Relaxed structures: Fm-3m Al(100) on I-43d Y2C3(100)

17 cells of Al(100) on 2 of Y2C3(100), with [053] along [01-1]; the film is strained by +0.2% and +0.2% in the plane and −0.2% along its normal. The learned potential PET-MAD placed the film on the substrate, for up to three pairs of terminations. DFT then relaxed up to 6 Å on each side of the interface, with the rest of the substrate held and the rest of the film rigid, and the same atoms of each slab alone.

The interface (Al102C72Y48), relaxed in r2SCAN+rVV10:
222
Lattice="8.2206 8.2206 0 -8.2206 8.2206 0 0 0 38.4" pbc="T T F"
C -1.64 1.657 7.297
C -2.46 6.549 7.304
C 5.761 6.549 7.304
C -1.64 9.878 7.297
C -0.481 2.022 7.639
C -3.622 6.191 7.644
C 4.598 6.191 7.644
C -0.481 10.243 7.639
C -6.163 8.212 7.682
C 2.058 8.212 7.682
Y -0.41 7.745 7.855
Y -3.689 8.686 7.857
Y 4.532 8.686 7.857
Y -0.41 15.966 7.855
Y 1.525 2.493 9.021
Y -5.629 5.739 9.03
Y 2.592 5.739 9.03
C -6.151 8.227 8.979
C 2.07 8.227 8.979
Y 1.525 10.714 9.021
C 0.327 4.603 9.262
C -4.423 11.842 9.257
C 3.798 11.842 9.257
C 0.327 12.824 9.262
C 0.041 5.832 9.615
C -4.15 10.611 9.608
C 4.071 10.611 9.608
C 0.041 14.053 9.615
C -2.048 8.219 9.782
C 6.172 8.219 9.782
Y -1.65 2.431 9.888
Y -2.457 5.786 9.893
Y 5.764 5.786 9.893
Y -1.65 10.652 9.888
Y -7.796 7.795 11.1
Y 0.424 7.795 11.1
C -2.058 8.221 11.125
C 6.162 8.221 11.125
Y -4.532 8.646 11.097
Y 3.689 8.646 11.097
C 0.328 2.084 11.23
C 0.328 10.305 11.23
C -4.443 6.13 11.258
C 3.777 6.13 11.258
C 1.649 2.013 11.489
C -5.766 6.271 11.488
C 2.455 6.271 11.488
C 1.65 10.234 11.489
C -2.051 4.107 11.831
C -2.051 12.328 11.831
Y 3.683 3.689 11.899
Y 0.426 4.521 11.897
Y 3.683 11.91 11.899
Y 0.426 12.741 11.897
Y -1.642 1.642 13.122
Y -2.468 6.578 13.122
Y 5.753 6.578 13.122
Y -1.642 9.863 13.122
C -2.055 4.11 13.174
C -2.055 12.331 13.174
C 0 6.527 13.535
C 0 7.86 13.535
C -4.11 8.582 13.535
C 4.11 8.582 13.535
C -4.11 9.915 13.535
C 4.11 9.915 13.535
C 0 14.747 13.535
C 0 16.08 13.535
C 2.047 4.124 13.887
Y -5.769 6.572 13.942
Y 2.461 6.569 13.937
Y -6.564 9.873 13.909
C 2.04 12.332 13.94
Y 1.649 9.868 13.96
Y -0.375 4.499 15.14
Y -0.37 12.725 15.129
C 2.072 4.127 15.244
Y 4.482 11.937 15.187
Y -3.729 11.951 15.174
C 2.052 12.335 15.299
C -1.687 1.916 15.539
C -0.357 2.074 15.571
C -3.738 6.138 15.642
C 4.485 6.168 15.629
C -2.42 6.364 15.555
C 5.804 6.364 15.589
C -1.682 10.102 15.618
C -0.372 10.321 15.634
Y -0.434 7.808 16.03
Y 7.782 7.792 15.966
C -6.157 8.16 15.986
Y -3.677 8.659 15.993
Y 4.526 8.672 16.012
C 2.046 8.268 16.072
Y 1.7 2.381 17.007
Y -5.724 5.777 17.185
Y 2.472 5.799 17.16
Y 1.642 10.671 17.196
C -6.059 8.193 17.339
C 2.049 8.224 17.424
C 4.076 10.666 17.416
C 0.058 5.796 17.509
C 0.046 13.947 17.483
C -4.123 10.683 17.623
C -3.725 12.028 17.601
C -0.334 4.546 17.679
C -0.266 12.704 17.73
C 4.3 11.953 17.818
Y -1.633 2.52 17.941
Y -2.483 5.8 17.95
Y 5.746 5.783 18.066
C -1.96 8.204 18.117
C 6.24 8.25 18.118
Y -1.651 10.654 18.128
Y 0.314 15.962 19.038
Y -4.512 8.777 19.213
Y 3.87 8.893 19.187
Al 3.452 3.712 19.34
Y 0.321 7.557 19.299
C -2.115 8.156 19.5
C 6.26 8.609 19.474
Al 0.859 2.655 19.827
Al 4.231 12.166 19.991
Al -1.111 4.506 20.574
Al 0.998 10.588 20.596
Al -5.625 6.084 20.699
Al 3.892 6.098 20.813
Al -2.765 6.642 20.855
Al 6.2 10.152 20.864
Al -0.219 13.29 20.916
Al 6.394 7.362 21.139
Al -1.521 9.355 21.102
Al -2.673 11.886 21.08
Al 1.519 4.878 21.153
Al 2.308 8.276 21.496
Al -5.2 10.522 21.536
Al -7.411 8.935 21.61
Al 3.434 10.595 22.217
Al 1.735 12.672 22.896
Al -2.571 3.69 22.994
Al 4.495 8.018 23.037
Al -0.728 11.423 23.029
Al 3.608 4.249 23.146
Al -4.173 5.972 23.073
Al 0.522 9.004 23.148
Al -2.222 13.79 23.111
Al 0.248 15.077 23.119
Al 1.062 2.795 23.239
Al -0.306 5.17 23.168
Al -1.782 7.534 23.175
Al -5.466 8.369 23.188
Al 6.945 9.374 23.246
Al -3.158 9.955 23.187
Al 2.076 6.508 23.305
Al 4.963 9.926 25.047
Al 3.563 12.283 25.025
Al -2.252 5.547 25.133
Al 4.077 6.111 25.144
Al -6.091 6.464 25.116
Al 6.51 7.485 25.143
Al -3.658 7.96 25.141
Al 2.587 8.528 25.112
Al -7.505 8.925 25.138
Al -5.149 10.402 25.13
Al 1.173 10.896 25.081
Al -2.711 11.867 25.145
Al -0.288 13.268 25.14
Al -0.819 3.157 25.16
Al 1.629 4.601 25.218
Al 0.166 7.042 25.164
Al -1.278 9.459 25.169
Al 1.155 2.668 27.119
Al -2.713 3.635 27.119
Al 3.573 4.119 27.119
Al -0.295 5.086 27.119
Al -4.164 6.053 27.119
Al 2.123 6.537 27.119
Al -1.746 7.504 27.119
Al 4.54 7.988 27.119
Al -5.614 8.471 27.119
Al 0.672 8.955 27.119
Al 6.958 9.438 27.119
Al -3.197 9.922 27.119
Al 3.09 10.405 27.119
Al -0.779 11.373 27.119
Al 1.639 12.823 27.119
Al -2.229 13.79 27.119
Al 0.188 15.241 27.119
Al 0.672 0.734 29.129
Al -0.779 3.152 29.129
Al 1.639 4.603 29.129
Al -2.229 5.57 29.129
Al 4.057 6.053 29.129
Al -6.098 6.537 29.129
Al 0.188 7.02 29.129
Al 6.475 7.504 29.129
Al -3.68 7.988 29.129
Al 2.606 8.471 29.129
Al -1.262 9.438 29.129
Al 5.024 9.922 29.129
Al -5.131 10.405 29.129
Al 1.155 10.889 29.129
Al -2.713 11.856 29.129
Al 3.573 12.34 29.129
Al -0.295 13.307 29.129
Al 1.154 2.67 31.155
Al -2.715 3.637 31.155
Al 3.572 4.12 31.155
Al -0.297 5.088 31.155
Al -4.165 6.055 31.155
Al 2.121 6.538 31.155
Al -1.748 7.505 31.155
Al 4.539 7.989 31.155
Al -5.616 8.472 31.155
Al 0.67 8.956 31.155
Al 6.957 9.44 31.155
Al -3.198 9.923 31.155
Al 3.088 10.407 31.155
Al -0.78 11.374 31.155
Al 1.637 12.825 31.155
Al -2.231 13.792 31.155
Al 0.187 15.242 31.155

The strained slab of Fm-3m Al(100) alone (Al102), relaxed in r2SCAN+rVV10:
102
Lattice="8.2206 8.2206 0 -8.2206 8.2206 0 0 0 24" pbc="T T F"
Al -0.691 3.006 6.888
Al 1.727 4.457 6.888
Al -2.142 5.424 6.888
Al 4.144 5.908 6.888
Al -6.01 6.391 6.888
Al 0.276 6.875 6.888
Al 6.562 7.358 6.888
Al -3.593 7.842 6.888
Al 2.694 8.325 6.888
Al -7.461 8.809 6.888
Al -1.175 9.293 6.888
Al 5.112 9.776 6.888
Al -5.043 10.26 6.888
Al 1.243 10.743 6.888
Al -2.625 11.71 6.888
Al 3.661 12.194 6.888
Al -0.207 13.161 6.888
Al 1.243 2.523 8.959
Al -2.625 3.49 8.959
Al 3.661 3.973 8.959
Al -0.207 4.941 8.959
Al -4.076 5.908 8.959
Al 2.21 6.391 8.959
Al -1.658 7.358 8.959
Al 4.628 7.842 8.959
Al -5.527 8.325 8.959
Al 0.76 8.809 8.959
Al 7.046 9.293 8.959
Al -3.109 9.776 8.959
Al 3.177 10.26 8.959
Al -0.691 11.227 8.959
Al 1.727 12.678 8.959
Al -2.142 13.645 8.959
Al 0.276 15.095 8.959
Al -0.691 3.006 11.015
Al 1.727 4.457 11.015
Al -2.142 5.424 11.015
Al 4.145 5.908 11.015
Al -6.01 6.391 11.015
Al 0.276 6.875 11.015
Al 6.562 7.358 11.015
Al -3.592 7.842 11.015
Al 2.694 8.325 11.015
Al -7.461 8.809 11.015
Al -1.175 9.293 11.015
Al 5.112 9.776 11.015
Al -5.043 10.26 11.015
Al 1.243 10.743 11.015
Al -2.625 11.71 11.015
Al 3.661 12.194 11.015
Al -0.207 13.161 11.015
Al 1.244 2.523 13.008
Al -2.625 3.49 13.008
Al 3.661 3.973 13.008
Al -0.207 4.941 13.008
Al -4.076 5.908 13.008
Al 2.211 6.391 13.008
Al -1.658 7.358 13.008
Al 4.628 7.842 13.008
Al -5.526 8.325 13.008
Al 0.76 8.809 13.008
Al 7.046 9.293 13.008
Al -3.109 9.776 13.008
Al 3.178 10.26 13.008
Al -0.691 11.227 13.008
Al 1.727 12.678 13.008
Al -2.142 13.645 13.008
Al 0.276 15.095 13.008
Al -0.691 3.006 15.017
Al 1.727 4.457 15.017
Al -2.142 5.424 15.017
Al 4.145 5.908 15.017
Al -6.01 6.391 15.017
Al 0.276 6.875 15.017
Al 6.563 7.358 15.017
Al -3.592 7.842 15.017
Al 2.694 8.325 15.017
Al -7.461 8.809 15.017
Al -1.174 9.293 15.017
Al 5.112 9.776 15.017
Al -5.043 10.26 15.017
Al 1.244 10.743 15.017
Al -2.625 11.71 15.017
Al 3.661 12.194 15.017
Al -0.207 13.161 15.017
Al 1.242 2.524 17.043
Al -2.627 3.491 17.043
Al 3.66 3.975 17.043
Al -0.209 4.942 17.043
Al -4.077 5.909 17.043
Al 2.209 6.393 17.043
Al -1.66 7.36 17.043
Al 4.627 7.843 17.043
Al -5.528 8.327 17.043
Al 0.758 8.81 17.043
Al 7.045 9.294 17.043
Al -3.11 9.777 17.043
Al 3.176 10.261 17.043
Al -0.693 11.228 17.043
Al 1.725 12.679 17.043
Al -2.143 13.646 17.043
Al 0.275 15.097 17.043

The interface (Al102C72Y48), relaxed in r2SCAN+rVV10:
222
Lattice="8.2206 8.2206 0 -8.2206 8.2206 0 0 0 38.4" pbc="T T F"
C -1.616 1.637 7.192
C -1.616 9.857 7.192
C -0.466 2.011 7.564
C -6.087 8.033 7.616
C 2.134 8.033 7.616
C -0.466 10.232 7.564
Y -3.74 8.849 7.789
Y 4.481 8.849 7.789
Y -0.323 7.802 7.865
Y -0.323 16.023 7.865
C -6.252 8.252 8.903
C 1.969 8.252 8.903
Y 1.537 2.527 8.964
Y 1.537 10.748 8.964
Y -5.72 5.798 9.053
Y 2.501 5.798 9.053
C -4.413 11.983 9.142
C 3.807 11.983 9.142
C 0.306 4.609 9.196
C 0.306 12.829 9.196
C -0.055 5.856 9.409
C -0.055 14.076 9.409
C -4.142 10.724 9.455
C 4.079 10.724 9.455
C -2.4 8.176 9.555
C 5.821 8.176 9.555
Y -1.66 2.359 9.809
Y -1.66 10.58 9.809
Y -2.521 5.741 9.893
Y 5.7 5.741 9.893
C -2.042 8.147 10.877
C 6.178 8.147 10.877
Y -7.76 7.822 11.041
Y 0.46 7.822 11.041
Y -4.529 8.673 10.985
Y 3.692 8.673 10.985
C 0.32 2.101 11.194
C 0.32 10.321 11.194
C -4.497 6.129 11.29
C 3.724 6.129 11.29
C 1.655 2.048 11.403
C -5.822 6.357 11.406
C 2.398 6.357 11.406
C 1.655 10.268 11.403
C -2.069 4.168 11.726
C -2.069 12.389 11.726
Y 0.388 4.523 11.803
Y -4.541 11.897 11.808
Y 3.68 11.897 11.808
Y 0.388 12.744 11.803
Y -1.642 1.642 13.022
Y -2.468 6.578 13.022
Y 5.753 6.578 13.022
Y -1.642 9.863 13.022
C -2.055 4.11 13.073
C -2.055 12.331 13.073
C 0 6.527 13.434
C 0 7.86 13.434
C -4.11 8.582 13.434
C 4.11 8.582 13.434
C -4.11 9.915 13.434
C 4.11 9.915 13.434
C 0 14.747 13.434
C 0 16.08 13.434
Y 1.642 1.642 13.847
C 2.055 4.11 13.795
Y -5.753 6.578 13.847
Y 2.468 6.578 13.847
Y 1.642 9.863 13.847
C 2.055 12.331 13.795
Y -3.72 3.736 15.03
Y -0.369 4.492 15.047
Y -3.732 11.93 15.034
Y -0.379 12.71 15.04
C 2.069 4.173 15.155
C 2.062 12.397 15.157
C -1.668 1.87 15.506
C -0.345 2.071 15.547
C -2.422 6.266 15.495
C 5.821 6.402 15.507
C -1.679 10.221 15.478
C 4.52 6.131 15.646
C -0.349 10.283 15.583
C -3.733 6.15 15.69
Y -0.412 7.783 15.841
C -6.157 8.127 15.845
C 2.076 8.098 15.813
Y -3.701 8.664 15.869
Y 4.53 8.673 15.893
Y -0.419 16.005 15.88
Y 2.482 5.743 17.037
Y -5.728 5.735 17.063
Y 1.575 10.649 17.141
Y 1.627 2.382 17.187
C -6.112 8.181 17.187
C 2.075 8.219 17.152
C -4.131 10.735 17.349
C 4.087 10.747 17.298
C 0.033 5.809 17.403
C 0.004 14.002 17.433
C -0.273 4.554 17.599
C -0.362 12.757 17.581
C -3.867 11.981 17.679
C 4.386 11.973 17.656
C -2.046 8.239 17.874
Y -1.566 2.501 17.981
Y -2.47 5.773 18.038
Y 5.703 5.805 17.994
Y -1.625 10.688 18.001
C 6.101 8.264 18.19
Y 0.379 7.825 18.936
Y -4.413 8.761 18.968
Y 3.639 8.928 18.991
Y 0.343 15.998 19.006
C -2.03 8.164 19.207
C 0.437 1.968 19.454
C 6.06 8.599 19.519
C 0.352 10.366 19.48
C 1.709 10.105 19.61
C -6.447 9.833 19.69
Al -1.1 1.578 20.892
Al -2.701 3.929 20.905
Al -4.3 6.303 20.895
Al -0.618 11.538 20.933
Al 1.282 3.177 21
Al 3.68 4.531 20.977
Al -0.229 5.498 21.077
Al 2.345 6.908 21.11
Al -1.778 7.868 21.101
Al 2.993 11.018 21.105
Al 1.448 13.364 21.146
Al -1.961 13.807 21.214
Al 5.001 7.987 21.293
Al -3.134 10.417 21.282
Al -5.805 8.813 21.436
Al 0.853 9.27 21.375
Al 0.094 15.599 21.784
Al -0.759 3.553 23.036
Al 5.088 10.275 23.015
Al 1.694 4.976 23.148
Al -2.21 5.938 23.069
Al -3.657 8.33 23.107
Al 3.655 12.713 23.11
Al 4.122 6.311 23.212
Al 0.248 7.333 23.186
Al 2.773 8.787 23.181
Al -1.214 9.771 23.166
Al -5.097 10.814 23.198
Al 1.217 11.263 23.191
Al 0.645 1.241 23.304
Al -5.991 6.828 23.299
Al -2.644 12.183 23.263
Al -0.264 13.558 23.367
Al 6.456 7.878 23.459
Al -1.254 1.621 25.218
Al 1.186 3.067 25.211
Al -2.672 3.99 25.157
Al 3.629 4.451 25.226
Al -0.267 5.443 25.198
Al -4.093 6.406 25.216
Al 2.167 6.863 25.214
Al -1.703 7.85 25.173
Al -5.58 8.854 25.204
Al 0.757 9.288 25.178
Al -3.163 10.234 25.215
Al 3.157 10.757 25.18
Al -0.732 11.646 25.227
Al 1.707 13.151 25.248
Al 0.273 15.594 25.233
Al 4.551 8.351 25.268
Al -2.179 14.127 25.284
Al 0.722 1.08 27.208
Al -0.729 3.498 27.208
Al 1.689 4.948 27.208
Al -2.18 5.915 27.208
Al 4.106 6.399 27.208
Al -6.048 6.883 27.208
Al 0.238 7.366 27.208
Al 6.524 7.85 27.208
Al -3.631 8.333 27.208
Al 2.656 8.817 27.208
Al -1.213 9.784 27.208
Al 5.074 10.268 27.208
Al -5.081 10.751 27.208
Al 1.205 11.235 27.208
Al -2.663 12.202 27.208
Al 3.623 12.685 27.208
Al -0.246 13.652 27.208
Al -1.213 1.563 29.217
Al 1.205 3.014 29.217
Al -2.664 3.981 29.217
Al 3.623 4.465 29.217
Al -0.246 5.432 29.217
Al -4.114 6.399 29.217
Al 2.172 6.883 29.217
Al -1.696 7.85 29.217
Al 4.59 8.333 29.217
Al -5.565 8.817 29.217
Al 0.721 9.3 29.217
Al -3.147 10.268 29.217
Al 3.139 10.751 29.217
Al -0.729 11.718 29.217
Al 1.689 13.169 29.217
Al -2.18 14.136 29.217
Al 0.238 15.587 29.217
Al 0.72 1.081 31.243
Al -0.731 3.499 31.243
Al 1.687 4.95 31.243
Al -2.182 5.917 31.243
Al 4.105 6.4 31.243
Al -6.05 6.884 31.243
Al 0.236 7.367 31.243
Al 6.522 7.851 31.243
Al -3.632 8.335 31.243
Al 2.654 8.818 31.243
Al -1.215 9.785 31.243
Al 5.072 10.269 31.243
Al -5.083 10.752 31.243
Al 1.203 11.236 31.243
Al -2.665 12.203 31.243
Al 3.621 12.687 31.243
Al -0.247 13.654 31.243

The interface (Al102C72Y48), relaxed in r2SCAN+rVV10:
222
Lattice="8.2206 8.2206 0 -8.2206 8.2206 0 0 0 38.4" pbc="T T F"
C -6.061 8.293 7.28
C 2.159 8.293 7.28
Y -0.163 7.52 7.436
Y -0.163 15.741 7.436
Y -3.666 8.657 7.683
Y 4.555 8.657 7.683
C -6.065 8.152 8.598
C 2.156 8.152 8.598
Y 1.766 2.403 8.728
Y 1.766 10.624 8.728
C 0.419 4.337 8.81
Y -5.685 5.712 8.781
Y 2.536 5.712 8.781
C -3.948 10.696 8.845
C 4.272 10.696 8.845
C 0.419 12.558 8.81
C -0.04 5.581 8.89
C -4.279 11.979 8.856
C 3.942 11.979 8.856
C -0.04 13.801 8.89
C -1.529 8.294 9.056
C 6.692 8.294 9.056
Y -1.537 2.548 9.52
Y -1.537 10.768 9.52
Y -2.487 5.907 9.591
Y 5.734 5.907 9.591
C -2.157 8.359 10.283
C 6.064 8.359 10.283
Y -7.799 7.828 10.671
Y 0.422 7.828 10.671
Y -4.585 8.593 10.769
Y 3.635 8.593 10.769
C 0.393 2.1 10.981
C -4.481 6.123 11.016
C 3.739 6.123 11.016
C 0.393 10.321 10.981
C 1.728 1.899 11.081
C -5.837 6.238 11.109
C 2.384 6.237 11.109
C 1.728 10.12 11.081
C -2.036 4.112 11.38
C -2.036 12.332 11.38
Y 0.423 4.541 11.495
Y -4.482 11.926 11.505
Y 3.739 11.926 11.505
Y 0.423 12.762 11.495
Y -1.657 1.68 12.691
C -2.061 4.125 12.738
Y -1.657 9.901 12.691
C -2.061 12.345 12.738
Y -2.469 6.553 12.76
Y 5.752 6.553 12.76
C 0 6.527 13.117
C 0 7.86 13.117
C -4.11 8.582 13.117
C 4.11 8.582 13.117
C -4.11 9.915 13.117
C 4.11 9.915 13.117
C 0 14.747 13.117
C 0 16.08 13.117
Y 1.642 1.642 13.529
C 2.055 4.11 13.478
Y -5.753 6.578 13.529
Y 2.468 6.578 13.529
Y 1.642 9.863 13.529
C 2.055 12.331 13.478
Y -3.705 3.735 14.713
Y -0.379 4.508 14.723
Y -3.731 11.954 14.724
Y -0.402 12.729 14.712
C 2.057 4.118 14.832
C 2.056 12.35 14.829
C -1.676 1.967 15.152
C -0.355 2.079 15.249
C 5.781 6.242 15.171
C -2.419 6.271 15.197
C -1.692 10.15 15.175
C -3.743 6.157 15.286
C 4.454 6.165 15.285
C -0.374 10.309 15.253
C 2.055 8.244 15.511
C -6.167 8.276 15.518
Y -0.409 7.785 15.574
Y -3.697 8.674 15.568
Y 4.525 8.669 15.55
Y -0.425 16.012 15.556
Y -5.728 5.803 16.762
C -6.184 8.208 16.849
C 2.047 8.247 16.847
Y 1.607 10.656 16.766
Y 1.598 2.416 16.895
Y 2.507 5.82 16.893
C 4.081 10.7 17.035
C 0.018 13.974 17.028
C 0.034 5.771 17.066
C -4.147 10.678 17.08
C -0.243 4.52 17.301
C -3.87 11.931 17.299
C 4.458 11.924 17.271
C -0.35 12.749 17.272
C 6.178 8.227 17.54
C -2.054 8.225 17.626
Y -1.573 2.434 17.666
Y -2.5 5.766 17.72
Y 5.681 5.803 17.669
Y -1.613 10.687 17.708
Y 0.399 7.757 18.783
Y -4.507 8.7 18.79
Y 3.706 8.817 18.765
Y 0.4 15.862 18.763
C -4.536 6.195 18.879
C 6.162 8.239 18.897
C 0.416 10.26 18.876
C -2.053 8.231 18.952
C 0.361 1.948 19.161
C 3.749 6.291 19.161
C -5.775 6.277 19.363
C 2.432 6.638 19.418
C -6.543 9.816 19.417
C 1.656 10.171 19.362
Al -1.314 1.318 20.437
Al 5.42 6.93 20.436
Al 0.913 3.352 20.683
Al 3.194 4.888 20.686
Al -0.303 10.525 20.742
Al -2.938 3.391 20.762
Al -3.81 5.958 20.751
Al -1.184 13.079 20.766
Al -2.053 8.233 20.9
Al -0.807 5.643 21.011
Al -3.31 10.819 21.009
Al 2.623 11.025 20.982
Al 1.478 13.648 20.984
Al 1.892 7.336 21.299
Al -6.008 9.121 21.299
Al 4.228 8.92 21.626
Al -0.125 15.759 21.624
Al 2.807 2.958 23.037
Al -1.127 3.84 22.985
Al 1.299 5.279 23.037
Al -0.147 7.758 22.98
Al -3.965 8.697 22.974
Al 0.817 11.616 23.04
Al -2.986 12.615 22.988
Al 3.289 13.063 23.035
Al 0.323 1.549 23.101
Al -2.512 6.329 23.11
Al 3.783 6.686 23.1
Al -1.598 10.127 23.102
Al -6.297 7.214 23.23
Al 2.181 9.243 23.231
Al 6.163 8.229 23.255
Al 4.717 10.753 23.321
Al -0.61 13.927 23.322
Al 0.839 3.409 25.113
Al 3.267 4.827 25.113
Al -0.575 5.835 25.117
Al -4.45 6.79 25.15
Al 1.809 7.241 25.112
Al -2.057 8.229 25.128
Al -5.922 9.216 25.112
Al 0.335 9.668 25.149
Al -3.538 10.622 25.116
Al -1.566 1.938 25.157
Al -2.985 4.418 25.16
Al 5.672 6.299 25.157
Al 4.186 8.704 25.174
Al 2.755 11.161 25.162
Al -1.13 12.039 25.159
Al 1.351 13.516 25.162
Al -0.079 15.974 25.175
Al 0.361 1.459 27.134
Al 2.779 2.909 27.134
Al -1.09 3.876 27.134
Al 1.328 5.327 27.134
Al -2.541 6.294 27.134
Al 3.746 6.778 27.134
Al -6.409 7.261 27.134
Al -0.123 7.745 27.134
Al 6.163 8.228 27.134
Al -3.991 8.712 27.134
Al 2.295 9.196 27.134
Al -1.574 10.163 27.134
Al 4.713 10.646 27.134
Al 0.844 11.613 27.134
Al -3.024 12.581 27.134
Al 3.262 13.064 27.134
Al -0.606 14.031 27.134
Al -1.574 1.942 29.144
Al 0.844 3.393 29.144
Al -3.024 4.36 29.144
Al 3.262 4.843 29.144
Al -0.607 5.811 29.144
Al 5.68 6.294 29.144
Al -4.475 6.778 29.144
Al 1.811 7.261 29.144
Al -2.057 8.229 29.144
Al 4.229 8.712 29.144
Al -5.926 9.196 29.144
Al 0.361 9.679 29.144
Al -3.508 10.646 29.144
Al 2.779 11.13 29.144
Al -1.09 12.097 29.144
Al 1.328 13.548 29.144
Al -0.123 15.966 29.144
Al 0.359 1.46 31.17
Al 2.777 2.911 31.17
Al -1.092 3.878 31.17
Al 1.326 5.328 31.17
Al -2.542 6.295 31.17
Al 3.744 6.779 31.17
Al -6.411 7.263 31.17
Al -0.125 7.746 31.17
Al 6.162 8.23 31.17
Al -3.993 8.713 31.17
Al 2.293 9.197 31.17
Al -1.575 10.164 31.17
Al 4.711 10.648 31.17
Al 0.842 11.615 31.17
Al -3.026 12.582 31.17
Al 3.26 13.065 31.17
Al -0.608 14.033 31.17
